Relaxed structures from a DFT study of these cases:
- an O vacancy with added H near the interface of amorphous Al2O3 on β-Ga2O3(-201)
- an O vacancy near the interface of amorphous Al2O3 on β-Ga2O3(-201)

They can include metastable forms and reference structures, such as a clean host or a free molecule. Learned potentials proposed many of the starting structures, and made any amorphous part.

A periodic cell (Al48Ga60HO161, charge +1), relaxed in r2SCAN:
270
Lattice="10.5862 0 0 0.3246 10.5813 0 0 0 25.3893" pbc="T T T"
Al 0.462 9.934 0.032
Ga 5.971 8.681 0.129
Ga 3.683 6.658 0.218
Ga 7.831 0.142 0.424
Ga 9.883 2.255 0.35
Ga 1.695 4.236 0.442
O 3.382 4.856 0.827
O 5.451 6.941 0.792
O 7.604 9.076 1.045
O 0.991 2.673 1.09
O 0.401 5.514 1.075
O 4.767 9.951 1.109
O 9.594 0.469 1.184
O 3.887 1.912 1.24
O 6.212 4.015 1.157
O 8.392 6.134 1.166
O 6.654 1.429 1.269
O 2.615 7.689 1.288
O 10.492 8.49 1.312
O 1.853 10.429 1.317
O 8.825 3.383 1.418
Ga 6.465 5.881 2.019
Ga 4.347 3.759 2.085
Ga 2.085 1.6 2.23
Ga 1.044 7.182 2.242
Ga 8.697 8.021 2.185
Ga 3.218 9.273 2.164
Ga 5.077 0.788 2.416
Ga 7.279 2.893 2.477
Ga 9.392 4.943 2.477
Ga 10.85 10.11 2.63
O 4.949 5.303 3.134
O 2.775 3.204 3.173
O 7.13 7.354 3.163
O 3.325 0.383 3.299
O 5.514 2.522 3.336
O 9.903 6.712 3.26
O 7.675 4.634 3.358
O 2.077 6.03 3.434
O 4.291 8.188 3.424
O 1.497 8.829 3.407
O 0.639 1.072 3.494
O 9.268 9.442 3.46
O 6.459 10.256 3.52
O 8.331 1.768 3.61
O 10.528 3.93 3.58
Ga 3.792 6.492 3.949
Ga 5.995 8.532 4.009
Ga 10.02 2.261 4.147
Ga 1.668 4.354 4.067
Ga 7.803 0.098 4.152
Ga 9.764 6.881 5.127
Ga 3.203 0.52 5.15
Ga 5.39 2.646 5.187
Ga 7.573 4.767 5.2
Ga 1.392 8.953 5.243
O 4.899 0.963 5.731
O 9.274 5.21 5.739
O 0.856 7.281 5.749
O 7.08 3.087 5.766
O 3.073 9.436 5.761
O 1.504 4.485 5.939
O 3.675 6.602 5.866
O 8.619 8.058 5.942
O 5.87 8.707 5.899
O 7.699 0.26 5.997
O 2.074 1.711 5.973
O 9.892 2.389 6.001
O 4.239 3.834 5.955
O 6.424 5.956 5.954
O 10.806 10.163 5.983
Ga 4.862 5.384 6.934
Ga 1.909 6.234 6.949
Ga 7.067 7.493 6.945
Ga 4.109 8.348 6.933
Ga 0.517 1.129 6.982
Ga 8.123 2.02 7.001
Ga 2.688 3.248 6.969
Ga 10.311 4.141 6.982
Ga 9.248 9.584 6.977
Ga 6.266 10.478 6.965
O 9.335 0.775 8
O 6.563 1.44 8.012
O 0.944 2.905 8.013
O 8.756 3.562 8.012
O 3.113 5.02 7.987
O 0.367 5.656 8.017
O 5.286 7.121 7.974
O 2.543 7.772 7.968
O 7.47 9.229 7.984
O 4.732 9.882 7.989
O 1.545 0.064 8.23
O 3.715 2.193 8.227
O 5.893 4.333 8.233
O 8.1 6.439 8.21
O 10.276 8.526 8.228
Ga 7.602 4.766 8.748
Ga 3.248 0.495 8.752
Ga 5.407 2.642 8.756
Ga 9.795 6.848 8.795
Ga 1.392 8.954 8.771
Ga 9.223 0.911 9.845
Ga 2.961 5.17 9.834
Ga 5.171 7.276 9.825
Ga 7.357 9.365 9.837
Ga 0.832 3.047 9.867
O 0.32 1.373 10.427
O 4.646 5.607 10.442
O 6.861 7.692 10.424
O 9.037 9.822 10.421
O 2.532 3.494 10.475
O 3.123 0.633 10.622
O 8.07 2.122 10.617
O 5.283 2.782 10.642
O 10.26 4.244 10.648
O 7.513 4.909 10.625
O 4 8.438 10.62
O 1.25 9.093 10.635
O 6.184 10.577 10.591
O 1.823 6.354 10.655
O 9.671 6.992 10.668
Ga 5.776 4.561 11.524
Ga 1.348 0.274 11.629
Ga 6.517 1.51 11.584
Ga 8.703 3.667 11.641
Ga 4.643 9.975 11.616
Ga 3.553 2.355 11.653
Ga 0.285 5.773 11.702
Ga 7.913 6.653 11.7
Ga 2.453 7.869 11.667
Ga 10.088 8.749 11.66
O 6.926 3.319 12.633
O 10.693 10.307 12.633
O 4.699 1.148 12.72
O 1.999 1.811 12.653
O 6.335 6.045 12.677
O 8.534 8.186 12.673
O 2.851 9.592 12.662
O 7.507 0.472 12.83
O 1.377 4.67 12.846
O 9.131 5.412 12.773
O 0.683 7.54 12.793
O 5.69 8.915 12.813
O 9.703 2.631 12.878
O 4.359 3.873 12.907
O 3.485 6.806 12.937
Ga 9.204 0.936 13.345
Ga 0.834 3.012 13.401
Ga 5.181 7.273 13.443
Ga 7.368 9.371 13.411
Ga 3.019 5.133 13.519
Al 5.91 3.423 14.049
Al 2.718 9.701 14.427
Al 4.554 1.119 14.549
Al 9.146 5.535 14.587
Al 0.527 7.665 14.611
O 6.121 1.858 14.896
O 4.373 10.078 14.919
O 1.248 0.239 15.142
H 8.817 4.002 15.1
O 10.763 6.004 15.123
O 9.06 1.018 15.175
O 0.718 2.906 15.229
O 5.489 4.62 15.247
O 2.126 8.224 15.18
O 7.233 9.538 15.242
O 2.808 5.032 15.309
O 7.975 6.668 15.294
O 5.326 7.401 15.292
O 3.469 2.305 15.374
O 9.937 8.778 15.401
Al 6.392 6.085 15.911
Al 1.816 1.693 16.019
Al 7.253 0.818 16.059
Al 3.957 3.901 16.202
Al 5.529 9.076 16.154
Al 10.446 10.373 16.179
Al 9.694 2.728 16.261
Al 8.409 8.333 16.426
Al 1.323 5.191 16.481
O 7.945 2.431 16.886
O 5.562 0.211 16.961
Al 2.313 8.327 16.993
O 0.077 1.379 17.14
O 10.473 4.183 17.204
O 8.656 10.304 17.226
O 6.719 8.132 17.338
O 3.926 9.064 17.269
O 6.913 5.271 17.37
O 1.469 6.802 17.363
O 2.613 4.203 17.498
O 0.993 9.471 17.457
O 2.562 1.038 17.555
O 5.058 3.532 17.691
O 9.273 7.222 17.696
Al 4.064 0.162 17.912
Al 6.958 3.439 18.031
Al 1.041 0.426 18.31
Al 8.192 5.954 18.357
Al 0.297 7.435 18.701
Al 7.783 0.498 18.85
Al 3.795 4.131 18.781
Al 10.196 4.113 18.944
O 8.443 4.262 18.962
O 6.646 1.91 19.091
Al 6.599 8.265 19.125
O 10.673 5.76 19.562
O 2.089 7.915 19.625
O 4.385 0.448 19.65
O 4.168 5.581 19.683
O 7.46 6.801 19.72
O 4.904 8.346 19.723
O 7.529 9.617 19.725
O 9.142 0.679 19.895
O 0.45 2.873 19.866
O 10.284 8.59 19.933
O 1.162 0.17 19.974
O 3.48 2.929 20.024
Al 3.588 7.189 20.146
Al 5.241 2.068 20.254
Al 1.927 3.062 20.833
Al 4.411 9.729 20.802
Al 10.52 1.27 20.923
O 5.819 3.719 20.947
Al 1.222 9.1 20.867
Al 9.05 9.593 20.896
Al 5.031 5.299 21.346
Al 0.319 5.825 21.313
Al 7.979 6.489 21.397
O 1.658 4.661 21.67
O 9.235 5.232 21.836
O 4.079 6.859 21.824
O 2.914 9.426 21.772
O 8.64 8.022 21.934
O 10.595 10.233 21.934
O 5.418 1.468 21.953
O 1.557 1.819 21.966
O 0.904 7.33 22.004
O 6.403 6.238 22.081
O 5.54 9.316 22.089
O 9.486 2.203 22.242
O 8.143 10.542 22.325
Al 6.159 0.065 22.753
Al 5.608 3.124 22.752
O 4.289 4.393 22.755
Al 5.48 7.642 22.837
Al 8.888 3.732 22.901
Al 9.255 0.644 23.23
Al 2.651 4.758 23.17
O 7.188 3.698 23.485
Al 3.104 9.407 23.565
Al 1.736 1.716 23.689
Al 0.981 7.367 23.741
Al 8.624 8.281 23.686
O 6.916 7.957 24
O 3.055 0.529 24.106
O 2.063 3.405 24.153
O 2.196 6.128 24.218
O 9.868 7.034 24.243
O 4.268 8.158 24.2
O 1.525 8.95 24.267
O 0.234 1.025 24.367
O 5.271 2.408 24.399
O 9.751 4.14 24.413
O 9.409 9.722 24.412
O 6.199 10.493 24.508
O 8.258 1.669 24.683
Al 4.489 0.967 25.148
Al 6.816 2.877 25.14
Al 9.584 5.651 25.3

A periodic cell (Al48Ga60HO161, charge +3), relaxed in r2SCAN:
270
Lattice="10.5862 0 0 0.3246 10.5813 0 0 0 25.3893" pbc="T T T"
Al 0.481 9.943 0.037
Ga 5.986 8.688 0.134
Ga 3.701 6.659 0.224
Ga 7.847 0.15 0.429
Ga 9.901 2.257 0.363
Ga 1.714 4.237 0.448
O 3.401 4.858 0.824
O 5.467 6.946 0.79
O 7.622 9.08 1.044
O 1.011 2.674 1.091
O 6.229 4.016 1.149
O 0.425 5.519 1.079
O 4.783 9.953 1.105
O 9.608 0.474 1.19
O 3.905 1.916 1.235
O 8.411 6.138 1.166
O 6.666 1.433 1.261
O 2.628 7.69 1.287
O 10.505 8.493 1.315
O 1.867 10.43 1.318
O 8.844 3.385 1.424
Ga 6.479 5.88 2.013
Ga 4.361 3.756 2.083
Ga 2.098 1.597 2.232
Ga 1.057 7.179 2.239
Ga 8.709 8.02 2.186
Ga 3.233 9.273 2.158
Ga 5.091 0.787 2.408
Ga 7.292 2.891 2.469
Ga 9.404 4.94 2.478
Ga 10.861 10.105 2.634
O 4.965 5.3 3.132
O 2.789 3.2 3.174
O 7.143 7.351 3.165
O 3.339 0.378 3.296
O 5.528 2.518 3.332
O 9.915 6.705 3.264
O 7.685 4.628 3.357
O 2.083 6.029 3.444
O 4.296 8.189 3.432
O 1.508 8.822 3.409
O 0.653 1.065 3.501
O 9.281 9.436 3.471
O 6.465 10.258 3.527
O 8.335 1.768 3.618
O 10.531 3.927 3.595
Ga 3.802 6.487 3.936
Ga 6.004 8.53 3.998
Ga 7.813 0.095 4.147
Ga 10.028 2.252 4.144
Ga 1.677 4.347 4.06
Ga 3.212 0.5 5.141
Ga 9.773 6.86 5.122
Ga 5.4 2.626 5.178
Ga 7.582 4.742 5.192
Ga 1.401 8.932 5.237
O 4.9 0.951 5.747
O 7.081 3.072 5.787
O 9.272 5.198 5.762
O 0.854 7.271 5.773
O 3.074 9.426 5.781
O 1.505 4.464 5.942
O 3.681 6.587 5.868
O 5.878 8.692 5.902
O 7.707 0.241 6.004
O 2.083 1.683 5.979
O 9.895 2.357 6.009
O 4.244 3.808 5.954
O 6.437 5.927 5.969
O 8.634 8.031 5.964
O 10.82 10.137 6.004
Ga 4.862 5.359 6.915
Ga 1.917 6.209 6.939
Ga 7.07 7.472 6.932
Ga 4.116 8.327 6.924
Ga 0.529 1.103 6.976
Ga 8.13 1.988 7.001
Ga 2.696 3.22 6.953
Ga 10.319 4.112 6.97
Ga 9.255 9.565 6.97
Ga 6.269 10.458 6.957
O 9.331 0.734 8.031
O 6.571 1.407 8.035
O 0.946 2.87 8.01
O 8.769 3.524 8.022
O 3.112 4.992 7.981
O 0.375 5.624 8.034
O 5.292 7.1 7.974
O 2.556 7.742 7.986
O 7.476 9.21 7.99
O 4.745 9.852 8.012
O 3.704 2.178 8.249
O 5.871 4.312 8.243
O 8.082 6.432 8.245
O 1.543 0.057 8.266
O 10.268 8.528 8.267
Ga 5.404 2.612 8.745
Ga 7.594 4.732 8.688
Ga 3.258 0.471 8.752
Ga 9.797 6.833 8.755
Ga 1.403 8.934 8.756
Ga 0.827 2.986 9.845
Ga 2.948 5.133 9.811
Ga 5.148 7.251 9.805
Ga 7.338 9.352 9.817
Ga 9.218 0.833 9.867
O 0.297 1.338 10.477
O 2.504 3.474 10.497
O 4.619 5.593 10.452
O 6.835 7.69 10.454
O 8.999 9.754 10.522
O 3.133 0.611 10.647
O 5.268 2.748 10.648
O 7.488 4.841 10.586
O 3.999 8.409 10.636
O 1.256 9.071 10.642
O 6.177 10.54 10.628
O 8.071 2.034 10.679
O 10.241 4.161 10.652
O 1.815 6.321 10.659
O 9.66 6.972 10.668
Ga 5.752 4.512 11.479
Ga 7.877 6.546 11.545
Ga 1.35 0.247 11.643
Ga 6.501 1.46 11.623
Ga 3.539 2.322 11.645
Ga 8.68 3.597 11.64
Ga 0.283 5.693 11.623
Ga 4.639 9.933 11.625
Ga 2.454 7.841 11.661
Ga 10.146 8.695 11.655
O 6.895 3.272 12.638
O 1.987 1.792 12.679
O 9.081 5.352 12.68
O 6.331 5.993 12.666
O 2.863 9.582 12.673
O 10.681 10.268 12.67
O 4.732 1.167 12.773
O 0.698 7.566 12.815
O 5.705 8.86 12.825
O 7.502 0.365 12.878
O 4.319 3.869 12.908
O 1.327 4.66 12.852
O 8.59 7.893 12.927
O 9.632 2.63 12.992
O 3.463 6.794 12.95
Ga 9.188 0.894 13.383
Ga 0.8 2.997 13.379
Ga 5.17 7.216 13.437
Ga 7.393 9.247 13.396
Ga 2.973 5.123 13.494
Al 5.811 3.417 13.992
Al 9.067 6.347 14.129
Al 2.732 9.721 14.431
Al 4.606 1.096 14.596
Al 0.615 7.744 14.653
O 6.191 1.869 14.95
O 4.385 10.063 14.921
O 10.607 6.131 15.012
O 1.244 0.255 15.148
O 8.994 1.014 15.228
O 0.741 2.9 15.234
O 2.181 8.261 15.234
O 7.228 9.444 15.236
O 5.498 4.587 15.261
O 2.767 5.033 15.29
O 7.887 6.716 15.347
O 5.267 7.363 15.308
O 3.52 2.314 15.377
O 9.921 8.798 15.431
H 7.49 2.854 15.87
Al 6.336 6.071 15.948
Al 7.168 0.532 15.978
Al 1.887 1.687 15.985
Al 3.946 3.928 16.215
Al 5.461 9.011 16.177
Al 10.429 10.39 16.217
Al 9.876 2.748 16.335
Al 1.324 5.228 16.48
Al 8.383 8.272 16.457
O 8.04 2.959 16.664
O 5.53 0.196 16.89
Al 2.307 8.351 17.07
O 10.625 1.385 17.195
O 10.508 4.225 17.204
O 1.415 6.829 17.324
O 3.923 9.076 17.295
O 8.603 10.399 17.258
O 6.703 8.171 17.372
O 2.562 1.052 17.543
O 2.619 4.245 17.494
O 6.84 5.372 17.463
O 0.979 9.509 17.467
O 5.056 3.571 17.701
O 9.265 7.25 17.716
Al 4.067 0.173 17.911
Al 6.917 3.594 18.119
Al 1.047 0.452 18.34
Al 8.189 6.008 18.399
Al 0.297 7.459 18.727
Al 3.786 4.172 18.796
Al 7.795 0.505 18.908
O 8.464 4.303 18.947
O 6.705 1.959 18.976
Al 10.225 4.163 18.969
Al 6.596 8.291 19.17
O 4.437 0.479 19.624
O 10.688 5.796 19.573
O 2.098 7.946 19.555
O 4.163 5.627 19.67
O 4.898 8.387 19.727
O 7.475 6.842 19.761
O 7.535 9.642 19.759
O 9.177 0.707 19.898
O 0.475 2.901 19.851
O 10.294 8.62 19.942
O 1.198 0.189 19.991
O 3.486 2.943 20.008
Al 5.263 2.104 20.216
Al 3.586 7.231 20.161
Al 1.944 3.084 20.844
Al 4.435 9.774 20.812
O 5.849 3.756 20.854
Al 1.235 9.123 20.886
Al 9.072 9.605 20.941
Al 10.545 1.289 20.952
Al 5.046 5.328 21.327
Al 0.336 5.847 21.335
Al 7.996 6.513 21.44
O 1.675 4.683 21.67
O 9.255 5.248 21.835
O 4.095 6.878 21.822
O 2.936 9.433 21.761
O 5.467 1.496 21.903
O 10.618 10.248 21.941
O 1.571 1.837 21.968
O 0.942 7.361 21.991
O 8.669 8.043 21.961
O 6.411 6.249 22.091
O 5.566 9.342 22.085
O 9.51 2.22 22.241
O 8.168 10.577 22.321
Al 5.634 3.135 22.733
O 4.304 4.379 22.697
Al 6.185 0.092 22.755
Al 5.495 7.664 22.848
Al 8.913 3.744 22.909
Al 2.681 4.766 23.17
Al 9.271 0.668 23.25
O 7.205 3.707 23.458
Al 3.124 9.422 23.569
Al 1.754 1.731 23.697
Al 1.013 7.383 23.74
Al 8.647 8.286 23.721
O 6.934 7.967 24.003
O 3.077 0.544 24.093
O 2.087 3.419 24.151
O 2.231 6.144 24.205
O 9.901 7.039 24.241
O 4.289 8.177 24.197
O 1.545 8.967 24.262
O 0.252 1.038 24.37
O 5.29 2.414 24.372
O 9.769 4.153 24.415
O 9.426 9.737 24.416
O 6.219 10.508 24.503
O 8.276 1.683 24.681
Al 4.509 0.979 25.142
Al 6.831 2.886 25.13
Al 9.61 5.661 25.306

A periodic cell (Al48Ga60HO161, net moment 1 μB), relaxed in r2SCAN:
270
Lattice="10.5862 0 0 0.3246 10.5813 0 0 0 25.3893" pbc="T T T"
Al 0.471 9.923 0.035
Ga 5.975 8.676 0.127
Ga 3.688 6.648 0.227
Ga 7.837 0.14 0.426
Ga 9.885 2.246 0.352
Ga 1.699 4.227 0.445
O 3.391 4.846 0.806
O 5.457 6.936 0.777
O 7.614 9.068 1.024
O 0.994 2.659 1.072
O 6.21 4.012 1.145
O 0.412 5.509 1.061
O 4.769 9.95 1.091
O 9.597 0.466 1.175
O 6.657 1.433 1.245
O 3.888 1.906 1.227
O 8.396 6.129 1.152
O 2.612 7.691 1.271
O 10.496 8.49 1.301
O 1.854 10.424 1.306
O 8.814 3.385 1.392
Ga 6.464 5.878 2.02
Ga 4.347 3.757 2.084
Ga 2.083 1.597 2.23
Ga 1.046 7.183 2.245
Ga 8.697 8.019 2.186
Ga 3.217 9.27 2.166
Ga 5.07 0.789 2.418
Ga 7.275 2.895 2.476
Ga 9.385 4.944 2.477
Ga 10.848 10.109 2.633
O 4.943 5.306 3.119
O 7.126 7.357 3.148
O 2.766 3.208 3.15
O 3.32 0.381 3.291
O 5.509 2.522 3.324
O 7.668 4.636 3.347
O 9.9 6.714 3.25
O 2.079 6.027 3.419
O 4.292 8.184 3.407
O 1.496 8.828 3.403
O 9.262 9.444 3.449
O 0.634 1.075 3.483
O 6.462 10.251 3.498
O 8.332 1.762 3.588
O 10.527 3.924 3.56
Ga 3.79 6.492 3.958
Ga 5.992 8.531 4.015
Ga 1.665 4.355 4.071
Ga 7.797 0.099 4.157
Ga 10.014 2.262 4.153
Ga 9.75 6.89 5.126
Ga 3.19 0.53 5.151
Ga 5.375 2.656 5.186
Ga 7.556 4.776 5.199
Ga 1.379 8.96 5.246
O 4.892 0.967 5.716
O 9.261 5.214 5.726
O 0.844 7.285 5.743
O 7.071 3.09 5.75
O 3.062 9.443 5.754
O 4.217 3.849 5.931
O 1.486 4.494 5.935
O 6.404 5.973 5.935
O 3.66 6.615 5.864
O 8.604 8.066 5.943
O 5.857 8.721 5.897
O 7.685 0.271 5.996
O 2.057 1.722 5.963
O 9.867 2.396 5.999
O 10.79 10.175 5.979
Ga 4.847 5.391 6.93
Ga 7.049 7.499 6.948
Ga 4.094 8.361 6.938
Ga 0.501 1.141 6.984
Ga 8.102 2.035 7.011
Ga 2.676 3.259 6.968
Ga 10.286 4.151 6.984
Ga 1.895 6.241 6.954
Ga 9.23 9.597 6.98
Ga 6.25 10.492 6.971
O 9.314 0.785 8.009
O 6.547 1.45 8.018
O 0.914 2.906 7.998
O 8.732 3.576 8.025
O 3.101 5.029 7.983
O 0.349 5.663 8.018
O 5.274 7.134 7.968
O 2.526 7.784 7.97
O 7.457 9.241 7.986
O 4.714 9.897 7.992
O 1.527 0.083 8.242
O 3.709 2.206 8.22
O 5.878 4.337 8.215
O 8.073 6.443 8.221
O 10.26 8.542 8.232
Ga 3.234 0.515 8.764
Ga 5.397 2.657 8.782
Ga 7.569 4.773 8.786
Ga 9.773 6.861 8.784
Ga 1.378 8.969 8.776
Ga 0.782 3.056 9.845
Ga 2.963 5.169 9.839
Ga 5.149 7.279 9.821
Ga 7.337 9.386 9.837
Ga 9.19 0.92 9.856
O 2.472 3.496 10.433
O 4.646 5.619 10.444
O 6.835 7.716 10.43
O 9.017 9.829 10.446
O 0.279 1.392 10.46
O 5.852 0.008 10.618
O 3.103 0.661 10.639
O 3.991 8.46 10.625
O 1.237 9.108 10.649
O 8.044 2.118 10.669
O 5.283 2.794 10.658
O 10.211 4.238 10.661
O 7.457 4.909 10.668
O 1.817 6.353 10.676
O 9.652 7.006 10.664
Ga 1.342 0.294 11.633
Ga 6.467 1.537 11.633
Ga 8.652 3.672 11.646
Ga 4.63 10 11.615
Ga 3.514 2.428 11.662
Ga 5.677 4.555 11.671
Ga 0.254 5.779 11.667
Ga 7.868 6.658 11.667
Ga 2.444 7.89 11.657
Ga 10.073 8.754 11.67
O 4.715 1.189 12.714
O 1.966 1.825 12.677
O 6.899 3.326 12.73
O 4.129 3.967 12.694
O 6.321 6.076 12.717
O 8.521 8.173 12.691
O 2.86 9.624 12.677
O 10.693 10.312 12.659
O 9.094 5.445 12.753
O 0.667 7.553 12.803
O 5.667 8.942 12.849
O 7.496 0.484 12.876
O 1.265 4.707 12.89
O 9.628 2.678 12.984
O 3.442 6.869 12.965
Ga 9.203 0.931 13.357
Ga 0.8 3.022 13.406
Ga 2.953 5.167 13.448
Ga 5.151 7.289 13.447
Ga 7.36 9.369 13.409
Al 2.783 9.726 14.436
Al 4.646 1.216 14.501
Al 6.711 3.442 14.477
Al 9.078 5.67 14.508
Al 0.56 7.657 14.605
H 8.284 4.158 14.906
O 4.428 10.172 14.948
O 6.259 1.805 14.991
O 10.707 5.992 15.126
O 1.298 0.236 15.188
O 9.122 0.99 15.216
O 5.6 4.602 15.233
O 2.159 8.235 15.173
O 0.728 2.883 15.262
O 2.829 5.053 15.267
O 7.966 6.756 15.319
O 5.3 7.42 15.31
O 7.269 9.527 15.263
O 3.527 2.328 15.361
O 9.979 8.767 15.423
Al 6.393 6.147 15.95
Al 1.915 1.702 16.008
Al 7.301 0.724 16.097
Al 4.025 3.929 16.114
Al 5.551 9.09 16.151
Al 10.536 10.34 16.173
Al 9.781 2.606 16.356
Al 1.341 5.16 16.448
Al 8.436 8.327 16.431
O 7.998 2.49 16.846
O 5.629 0.163 17.034
Al 2.355 8.291 16.974
O 0.107 1.317 17.207
O 10.461 4.154 17.193
O 1.495 6.771 17.339
O 6.73 8.093 17.34
O 3.95 9.057 17.264
O 8.68 10.287 17.266
O 2.638 4.171 17.441
O 6.961 5.278 17.367
O 1.044 9.426 17.472
O 2.613 1.032 17.559
O 5.099 3.545 17.66
O 9.304 7.222 17.704
Al 4.105 0.143 17.921
Al 6.992 3.451 18.04
Al 1.114 0.378 18.319
Al 8.227 5.958 18.37
Al 3.811 4.113 18.734
Al 0.335 7.438 18.693
Al 7.789 0.467 18.88
Al 10.214 4.11 18.948
O 8.462 4.262 18.981
O 6.675 1.907 19.073
Al 6.609 8.248 19.127
O 10.697 5.753 19.552
O 2.099 7.89 19.617
O 4.406 0.437 19.66
O 4.178 5.563 19.654
O 7.476 6.793 19.727
O 4.91 8.335 19.711
O 7.536 9.592 19.743
O 9.15 0.664 19.914
O 0.471 2.866 19.858
O 10.301 8.578 19.935
O 1.187 0.148 19.984
O 3.496 2.922 19.993
Al 3.602 7.169 20.132
Al 5.261 2.063 20.245
Al 1.95 3.057 20.824
Al 4.425 9.713 20.804
Al 10.539 1.256 20.925
O 5.839 3.708 20.93
Al 1.234 9.076 20.883
Al 9.07 9.577 20.911
Al 5.043 5.283 21.33
Al 0.335 5.819 21.309
Al 7.993 6.48 21.406
O 1.676 4.656 21.659
O 9.252 5.222 21.825
O 4.096 6.841 21.805
O 2.93 9.406 21.771
O 5.442 1.46 21.939
O 8.657 8.011 21.941
O 10.614 10.218 21.937
O 1.578 1.813 21.957
O 0.917 7.327 21.998
O 6.412 6.222 22.076
O 5.565 9.3 22.075
O 9.505 2.193 22.234
O 8.159 10.535 22.32
Al 6.175 0.053 22.748
Al 5.625 3.112 22.749
O 4.296 4.372 22.73
Al 5.49 7.63 22.836
Al 8.902 3.719 22.898
Al 9.268 0.636 23.236
Al 2.664 4.746 23.168
O 7.201 3.688 23.475
Al 3.112 9.4 23.569
Al 1.746 1.709 23.687
Al 0.991 7.358 23.741
Al 8.634 8.268 23.698
O 6.923 7.945 23.993
O 3.066 0.522 24.094
O 2.072 3.397 24.145
O 2.209 6.124 24.199
O 9.879 7.02 24.236
O 4.278 8.152 24.182
O 1.533 8.943 24.259
O 0.245 1.014 24.356
O 5.283 2.397 24.388
O 9.766 4.136 24.396
O 9.422 9.711 24.405
O 6.205 10.483 24.494
O 8.269 1.656 24.665
Al 4.5 0.957 25.149
Al 6.825 2.868 25.148
Al 9.593 5.638 25.299
